Relaxed surfaces of Al3Mg (P63/mmc)

Miller indices refer to the conventional cell with roughly a = 5.8 Å, c = 4.8 Å. A slab's termination, or an adsorbate's site, needn't be the most stable one. Unless it was free, the lattice is the bulk crystal's, which may come from another functional.

A (20-21) slab (30 Al and 10 Mg atoms), relaxed in r2SCAN:
40
Lattice="5.8171 0 0 2.9085 10.7059 0 0 0 23.6798" pbc="T T F"
Mg 2.896 0.129 7.038
Al 5.804 0.406 7.273
Al 4.363 5.549 7.312
Al 7.253 5.55 7.311
Mg 2.904 8.157 7.337
Al 1.463 2.744 7.564
Al 4.334 2.741 7.576
Al 5.813 7.932 7.634
Al 5.803 4.453 9.444
Al 4.384 9.772 9.406
Al 7.241 9.773 9.397
Mg 2.896 4.395 9.524
Al 2.91 1.503 9.789
Al 4.373 6.919 9.779
Al 7.255 6.922 9.772
Mg 5.818 1.602 9.856
Al 5.813 8.605 11.547
Mg 2.903 8.58 11.647
Al 1.503 3.223 11.734
Al 4.31 3.226 11.727
Al 4.314 0.371 11.946
Al 1.507 0.368 11.952
Mg 5.823 5.72 12.033
Al 2.913 5.695 12.133
Mg 5.816 1.992 13.824
Al 2.907 2.092 13.891
Al 4.353 7.381 13.901
Al 7.288 7.378 13.908
Al 2.922 9.847 14.236
Mg 5.829 9.905 14.156
Al 1.485 4.527 14.283
Al 4.342 4.528 14.273
Al 2.913 6.368 16.046
Al 1.483 0.853 16.104
Al 4.355 0.85 16.115
Mg 5.822 6.143 16.343
Al 5.83 3.188 16.406
Al 7.289 8.75 16.368
Al 4.363 8.751 16.368
Mg 2.921 3.465 16.642

A (10-10) slab (18 Al and 6 Mg atoms), relaxed in r2SCAN:
24
Lattice="4.7233 0 0 0 5.8171 0 0 0 27.754" pbc="T T F"
Mg 3.542 0 7.068
Al 3.542 2.909 7.266
Al 1.181 1.509 7.94
Al 1.181 4.308 7.94
Al 3.542 1.486 9.654
Al 3.542 4.331 9.654
Al 1.181 2.909 10.448
Mg 1.181 0 10.499
Al 3.542 0 12.24
Mg 3.542 2.909 12.185
Al 1.181 1.421 13.063
Al 1.181 4.396 13.063
Al 3.542 1.421 14.691
Al 3.542 4.396 14.691
Al 1.181 0 15.514
Mg 1.181 2.909 15.569
Mg 3.542 0 17.255
Al 3.542 2.909 17.306
Al 1.181 1.486 18.1
Al 1.181 4.331 18.1
Al 3.542 1.509 19.814
Al 3.542 4.308 19.814
Al 1.181 2.909 20.488
Mg 1.181 0 20.686

A (0001) slab (18 Al and 6 Mg atoms), relaxed in r2SCAN:
24
Lattice="5.8171 0 0 -2.9085 5.0378 0 0 0 26.1282" pbc="T T F"
Mg 2.909 1.679 6.881
Al 0 1.671 7.097
Al -1.461 4.202 7.097
Al 1.461 4.202 7.097
Al 1.434 0.828 9.438
Al 4.383 0.828 9.438
Al 2.909 3.382 9.438
Mg 0 3.359 9.508
Al 0 1.624 11.853
Mg 2.909 1.679 11.861
Al -1.503 4.226 11.853
Al 1.503 4.226 11.853
Al 1.406 0.812 14.275
Al 4.411 0.812 14.275
Mg 0 3.359 14.267
Al 2.909 3.414 14.275
Mg 2.909 1.679 16.62
Al 0 1.656 16.69
Al -1.475 4.21 16.69
Al 1.475 4.21 16.69
Al 1.447 0.835 19.031
Al 4.37 0.835 19.031
Al 2.909 3.367 19.031
Mg 0 3.359 19.248

A (10-11) slab (18 Al and 6 Mg atoms), relaxed in r2SCAN:
24
Lattice="5.8171 0 0 2.9085 6.9057 0 0 0 24.0444" pbc="T T F"
Al 4.33 4.648 7.299
Al 7.305 4.648 7.299
Mg 5.817 0.141 8.124
Al 5.817 6.661 8.339
Mg 2.909 2.564 8.627
Al 5.817 2.891 8.857
Al 4.336 5.025 10.027
Al 7.298 5.025 10.027
Al 1.482 0.942 10.592
Al 4.335 0.942 10.592
Al 2.909 3.134 11.725
Mg 5.817 3.208 11.733
Mg 2.909 6.039 12.312
Al 5.817 6.114 12.32
Al 1.482 1.399 13.452
Al 4.335 1.399 13.452
Al 4.39 4.222 14.018
Al 7.245 4.222 14.018
Al 2.909 6.356 15.187
Mg 5.817 6.683 15.418
Al 2.909 2.587 15.706
Mg 5.817 2.201 15.92
Al 4.396 4.599 16.746
Al 7.238 4.599 16.746

A (30-32) slab (48 Al and 16 Mg atoms), relaxed in r2SCAN:
64
Lattice="5.8171 0 0 0 17.3867 0 0 0 25.2227" pbc="T T F"
Al 1.461 16.037 7.27
Al 4.357 16.037 7.27
Mg 0 1.176 7.603
Mg 2.909 3.783 7.651
Al 2.909 0.875 7.932
Al 0 4.04 7.913
Al 1.479 6.28 8.508
Al 4.338 6.28 8.508
Al 1.455 9.038 8.601
Al 4.362 9.038 8.601
Mg 0 14.159 8.941
Mg 2.909 11.591 8.964
Al 2.909 14.524 9.146
Al 0 11.302 9.214
Al 1.467 2.407 9.867
Al 4.35 2.407 9.867
Al 1.425 16.848 9.869
Al 4.392 16.848 9.869
Al 2.909 4.745 10.541
Mg 0 4.863 10.635
Al 0 7.731 10.6
Mg 2.909 7.658 10.671
Al 1.424 12.946 11.21
Al 4.393 12.946 11.21
Al 1.436 10.123 11.25
Al 4.381 10.123 11.25
Al 2.909 0.912 11.792
Mg 0 0.896 11.909
Al 0 15.292 11.901
Mg 2.909 15.368 11.923
Al 1.51 3.336 12.524
Al 4.307 3.336 12.524
Al 1.51 6.223 12.699
Al 4.307 6.223 12.699
Mg 0 8.663 13.314
Mg 2.909 11.577 13.3
Al 0 11.654 13.322
Al 2.909 8.646 13.431
Al 1.424 14 14.013
Al 4.393 14 14.013
Al 1.436 16.822 13.973
Al 4.381 16.822 13.973
Al 0 1.827 14.622
Mg 2.909 1.901 14.552
Mg 0 4.696 14.588
Al 2.909 4.814 14.682
Al 1.467 7.152 15.355
Al 4.35 7.152 15.355
Al 1.425 10.097 15.354
Al 4.392 10.097 15.354
Al 0 15.644 16.009
Al 2.909 12.421 16.077
Mg 0 12.787 16.281
Mg 2.909 15.355 16.259
Al 1.455 0.521 16.622
Al 4.362 0.521 16.622
Al 1.479 3.278 16.715
Al 4.338 3.278 16.715
Al 0 5.518 17.31
Al 2.909 8.684 17.291
Mg 2.909 5.775 17.572
Mg 0 8.382 17.62
Al 1.461 10.909 17.952
Al 4.357 10.909 17.952

A (30-31) slab (42 Al and 14 Mg atoms), relaxed in r2SCAN:
56
Lattice="5.8171 0 0 2.9085 15.0387 0 0 0 24.6045" pbc="T T F"
Mg 5.813 2.106 7.131
Al 4.391 14.657 7.332
Al 7.242 14.652 7.329
Al 2.906 2.056 7.363
Mg 2.918 9.308 7.744
Al 7.306 11.948 7.938
Al 4.347 11.951 7.94
Al 5.831 9.6 7.959
Mg 5.816 6.711 8.441
Al 1.473 4.114 8.691
Al 4.341 4.111 8.693
Al 2.905 6.53 8.752
Al 1.474 1.327 9.616
Al 4.341 1.327 9.616
Al 5.819 13.899 9.623
Mg 2.909 13.849 9.66
Al 4.337 8.598 10.249
Al 7.301 8.595 10.246
Al 2.912 11.038 10.306
Mg 5.82 11.154 10.354
Al 2.909 3.341 11.016
Al 1.464 5.835 10.996
Al 4.351 5.833 11.001
Mg 5.817 3.315 11.175
Mg 2.908 0.542 11.998
Al 5.817 0.519 12.048
Al 4.323 13.051 12.007
Al 7.31 13.051 12.006
Mg 5.818 7.747 12.606
Al 2.908 7.769 12.556
Al 4.324 10.276 12.599
Al 7.312 10.276 12.598
Mg 2.909 4.973 13.43
Al 1.445 2.453 13.608
Al 4.375 2.456 13.603
Al 5.816 4.947 13.589
Mg 5.814 12.173 14.251
Al 2.905 12.289 14.298
Al 4.333 14.732 14.359
Al 7.297 14.729 14.355
Mg 2.908 9.479 14.944
Al 1.434 6.962 14.988
Al 4.385 6.961 14.989
Al 5.816 9.428 14.981
Al 5.821 1.758 15.852
Al 1.435 4.174 15.914
Al 4.384 4.177 15.911
Mg 2.909 1.578 16.164
Al 5.803 13.727 16.645
Al 4.328 11.379 16.666
Al 7.287 11.376 16.665
Mg 2.9 14.019 16.861
Al 5.819 6.233 17.241
Al 4.392 8.675 17.275
Al 7.243 8.67 17.273
Mg 2.912 6.182 17.474

A (30-32) slab (48 Al and 16 Mg atoms), relaxed in r2SCAN:
64
Lattice="5.8171 0 0 0 17.3867 0 0 0 25.3599" pbc="T T F"
Mg 2.909 0.008 7.143
Al 0 0.075 7.348
Al 1.459 2.418 7.974
Al 4.358 2.418 7.974
Al 1.444 5.209 8.006
Al 4.373 5.209 8.006
Mg 2.909 7.798 8.329
Mg 0 10.504 8.355
Al 0 7.543 8.594
Al 2.909 10.759 8.631
Al 1.432 13.039 9.192
Al 4.385 13.039 9.192
Al 1.474 15.862 9.211
Al 4.343 15.862 9.211
Al 2.909 0.885 10.019
Al 0 3.848 10.021
Mg 0 0.938 10.061
Mg 2.909 3.812 10.095
Al 1.445 6.276 10.598
Al 4.372 6.276 10.598
Al 1.433 9.153 10.56
Al 4.384 9.153 10.56
Al 0 11.541 11.238
Al 2.909 14.491 11.246
Mg 2.909 11.624 11.328
Mg 0 14.455 11.305
Al 1.51 16.846 11.976
Al 4.307 16.846 11.976
Al 1.504 2.35 12.118
Al 4.313 2.35 12.118
Al 0 7.719 12.539
Mg 2.909 7.681 12.649
Mg 0 4.797 12.711
Al 2.909 4.759 12.821
Al 1.405 10.128 13.241
Al 4.412 10.128 13.241
Al 1.398 13.019 13.384
Al 4.419 13.019 13.384
Mg 0 0.854 14.032
Al 2.909 0.937 14.122
Al 0 15.373 14.114
Mg 2.909 15.41 14.055
Al 1.475 3.325 14.8
Al 4.342 3.325 14.8
Al 1.464 6.202 14.762
Al 4.354 6.202 14.762
Al 2.909 8.63 15.339
Mg 0 8.666 15.264
Mg 2.909 11.54 15.299
Al 0 11.593 15.341
Al 1.434 14.003 16.149
Al 4.383 14.003 16.149
Al 1.476 16.826 16.168
Al 4.341 16.826 16.168
Al 0 1.719 16.729
Al 2.909 4.935 16.765
Mg 2.909 1.974 17.005
Mg 0 4.68 17.031
Al 1.465 7.269 17.353
Al 4.352 7.269 17.353
Al 1.45 10.06 17.386
Al 4.367 10.06 17.386
Al 2.909 12.403 18.012
Mg 0 12.47 18.217

A (30-32) slab (48 Al and 16 Mg atoms), relaxed in r2SCAN with the first 24 atoms held:
64
Lattice="5.8171 0 0 0 17.3867 0 0 0 24.6527" pbc="T T F"
Al 0 11.526 10.65
Mg 2.909 11.559 10.604
Mg 0 14.457 10.604
Al 2.909 14.489 10.559
Al 1.503 2.363 11.311
Al 4.314 2.363 11.311
Al 1.503 16.884 11.266
Al 4.314 16.884 11.266
Al 0 7.72 11.927
Mg 0 4.79 11.973
Al 2.909 4.758 12.019
Mg 2.909 7.688 11.973
Al 1.406 10.115 12.634
Al 4.411 10.115 12.634
Al 1.406 12.981 12.68
Al 4.411 12.981 12.68
Mg 0 0.919 13.341
Al 2.909 0.952 13.296
Mg 2.909 15.408 13.341
Al 0 15.376 13.387
Al 1.503 3.347 14.003
Al 4.314 3.347 14.003
Al 1.503 6.212 14.048
Al 4.314 6.212 14.048
Al 1.426 2.544 7.221
Al 4.391 2.544 7.221
Al 1.451 5.285 7.304
Al 4.366 5.285 7.304
Mg 2.909 7.828 7.664
Mg 0 10.498 7.701
Al 0 7.552 7.906
Al 2.909 10.74 7.922
Al 1.427 12.999 8.53
Al 4.39 12.999 8.53
Al 1.497 15.827 8.581
Al 4.32 15.827 8.581
Al 2.909 0.842 9.08
Mg 0 0.874 9.112
Mg 2.909 3.836 9.331
Al 0 3.854 9.3
Al 1.428 6.298 9.922
Al 4.389 6.298 9.922
Al 1.415 9.143 9.917
Al 4.402 9.143 9.917
Mg 0 8.643 14.646
Mg 2.909 11.487 14.644
Al 2.909 8.615 14.71
Al 0 11.545 14.698
Al 1.428 13.908 15.34
Al 4.389 13.908 15.34
Al 1.476 16.89 15.467
Al 4.341 16.89 15.467
Al 0 1.825 15.986
Al 2.909 4.945 16.068
Mg 2.909 2.023 16.238
Mg 0 4.7 16.276
Al 1.463 7.245 16.693
Al 4.354 7.245 16.693
Al 1.434 10.044 16.767
Al 4.383 10.044 16.767
Al 0 15.394 17.222
Al 2.909 12.303 17.352
Mg 2.909 15.211 17.532
Mg 0 12.523 17.593

A (11-21) slab (30 Al and 10 Mg atoms), relaxed in r2SCAN:
40
Lattice="7.4932 0 0 0.7193 7.4586 0 0 0 25.5476" pbc="T T F"
Mg 3.635 5.693 7.175
Al 6.191 7.183 7.324
Al 7.043 1.995 7.386
Al 2.149 3.14 7.387
Mg 7.354 4.702 8.154
Al 3.238 0.881 8.417
Al 4.754 3.281 8.419
Al 1.39 7.164 8.418
Al 1.046 2.203 9.724
Al 2.5 4.655 9.703
Al 5.149 5.851 9.708
Mg 5.885 0.957 9.826
Al 3.668 2.375 10.853
Al 6.321 3.625 10.86
Al 7.815 5.995 10.916
Mg 2.955 7.287 10.908
Al 4.07 4.861 12.093
Al 7.466 1.056 12.233
Mg 1.437 3.589 12.236
Al 5.574 7.276 12.197
Mg 5.236 2.472 13.312
Al 6.701 5.005 13.314
Al 1.819 6.244 13.35
Al 2.604 1.2 13.455
Al 6.352 0.066 14.631
Mg 4.438 6.233 14.639
Al 0.353 2.436 14.688
Al 3.006 3.686 14.695
Mg 0.788 5.104 15.722
Al 1.525 0.21 15.84
Al 4.174 1.406 15.844
Al 5.628 3.858 15.823
Al 1.92 2.781 17.128
Al 3.436 5.18 17.13
Al 6.003 6.356 17.13
Mg 6.813 1.359 17.393
Al 4.525 2.921 18.161
Al 7.124 4.066 18.162
Al 1.202 6.337 18.224
Mg 3.039 0.368 18.373

A (21-31) slab (36 Al and 12 Mg atoms), relaxed in r2SCAN:
48
Lattice="7.4932 0 0 -3.7966 10.46 0 0 0 25.1119" pbc="T T F"
Al 0.551 9.62 7.425
Al -2.023 8.573 7.61
Mg 2.158 0.938 7.895
Al 3.979 6.308 8.04
Mg 1.442 4.797 8.205
Al 3.194 10.068 8.289
Al -0.095 2.344 8.917
Al 1.717 7.656 8.867
Al 4.802 1.226 9.129
Al -0.862 6.523 9.15
Mg 5.136 4.065 9.4
Al -0.542 9.27 9.878
Al 2.557 2.827 10.051
Mg 4.306 8.107 10.228
Al 1.06 0.496 10.625
Al 2.914 5.587 10.664
Al 2.08 9.74 10.845
Al 0.289 4.39 10.898
Al 6.307 2.031 11.457
Mg 0.703 7.227 11.545
Al -1.957 6.013 11.834
Mg 3.702 0.815 11.902
Al 4.091 3.675 12.268
Al -1.542 8.761 12.514
Al 1.442 2.454 12.598
Al 3.302 7.54 12.844
Mg 3.691 10.399 13.21
Al 1.857 5.202 13.277
Mg -0.803 3.988 13.567
Al 1.086 9.183 13.655
Al -0.389 6.825 14.214
Al 5.313 1.475 14.267
Al 4.479 5.627 14.448
Al 2.636 0.259 14.487
Mg 3.088 3.107 14.884
Al -2.657 8.388 15.061
Al 0.442 1.945 15.233
Mg 2.257 7.15 15.712
Al 0.762 4.692 15.962
Al 2.591 9.988 15.983
Al 5.677 3.559 16.245
Al -0.005 8.87 16.195
Al 4.199 1.147 16.823
Mg -1.542 6.418 16.907
Al 3.414 4.907 17.072
Mg -2.259 10.277 17.217
Al 1.923 2.641 17.502
Al 6.842 1.595 17.687

A (21-32) slab (42 Al and 14 Mg atoms), relaxed in r2SCAN:
56
Lattice="7.4932 0 0 1.5387 12.4618 0 0 0 24.2186" pbc="T T F"
Al 6.176 2.703 7.328
Mg 8.306 10.288 7.333
Al 3.397 9.09 7.377
Al 3.721 3.864 7.563
Mg 2.262 6.426 7.727
Al 5.18 0.207 7.932
Al 2.727 1.4 8.225
Al 7.17 7.785 8.256
Al 1.138 3.758 8.521
Al 5.662 10.096 8.592
Mg 6.066 5.201 8.68
Al 3.114 11.312 8.884
Mg 7.535 1.229 9.29
Al 4.559 7.572 9.324
Al 4.871 2.532 9.726
Al 1.908 8.775 9.698
Al 3.41 5.003 10.088
Al 7.951 11.216 10.164
Al 0.823 6.146 10.356
Mg 5.316 12.41 10.448
Al 2.259 2.47 10.784
Mg 6.764 8.643 10.941
Al 4.156 9.855 11.04
Al 7.177 3.686 11.055
Al 2.647 12.265 11.58
Al 5.723 6.035 11.662
Al 6.03 1.048 11.897
Mg 3.098 7.267 11.85
Al 1.563 9.741 12.321
Mg 4.495 3.522 12.368
Al 1.87 4.754 12.556
Al 6.485 10.986 12.639
Al 3.437 0.934 13.178
Al 7.909 7.103 13.163
Mg 0.829 2.146 13.277
Al 5.334 8.319 13.435
Mg 3.816 10.841 13.771
Al 6.77 4.643 13.863
Al 4.183 5.787 14.13
Al 8.674 12.035 14.055
Al 5.685 2.014 14.52
Al 2.722 8.257 14.492
Al 3.034 3.217 14.895
Mg 7.552 9.56 14.928
Al 6.018 11.938 15.334
Mg 1.527 5.588 15.538
Al 1.931 0.693 15.627
Al 6.455 7.031 15.698
Al 0.423 3.004 15.963
Al 4.867 9.389 15.994
Al 2.413 10.582 16.287
Mg 5.332 4.363 16.491
Al 3.872 6.925 16.655
Al 4.196 1.699 16.842
Mg 6.78 0.501 16.886
Al 1.418 8.086 16.89

A (10-12) slab (30 Al and 10 Mg atoms), relaxed in r2SCAN:
40
Lattice="5.8171 0 0 0 11.1277 0 0 0 24.3227" pbc="T T F"
Al 1.452 0.674 7.338
Al 4.365 0.674 7.338
Mg 0 5.47 7.417
Al 2.909 5.335 7.62
Mg 0 9.445 8.056
Al 2.909 9.595 8.327
Al 1.431 3.154 8.564
Al 4.386 3.154 8.564
Al 1.492 7.261 9.183
Al 4.325 7.261 9.183
Al 0 0.923 9.723
Mg 2.909 0.975 9.809
Al 0 4.937 10.361
Mg 2.909 4.976 10.418
Al 1.46 9.799 10.761
Al 4.357 9.799 10.761
Al 1.394 2.767 11.447
Al 4.423 2.767 11.447
Mg 0 7.512 11.731
Al 2.909 7.591 11.69
Al 2.909 0.428 12.633
Mg 0 0.508 12.592
Al 1.394 5.253 12.876
Al 4.423 5.253 12.876
Al 1.46 9.348 13.561
Al 4.357 9.348 13.561
Mg 2.909 3.044 13.904
Al 0 3.082 13.962
Mg 2.909 7.044 14.513
Al 0 7.097 14.6
Al 1.492 0.758 15.139
Al 4.325 0.758 15.139
Al 1.431 4.866 15.758
Al 4.386 4.866 15.758
Al 2.909 9.552 15.995
Mg 0 9.702 16.267
Al 2.909 2.685 16.702
Mg 0 2.55 16.906
Al 1.452 7.345 16.985
Al 4.365 7.345 16.985
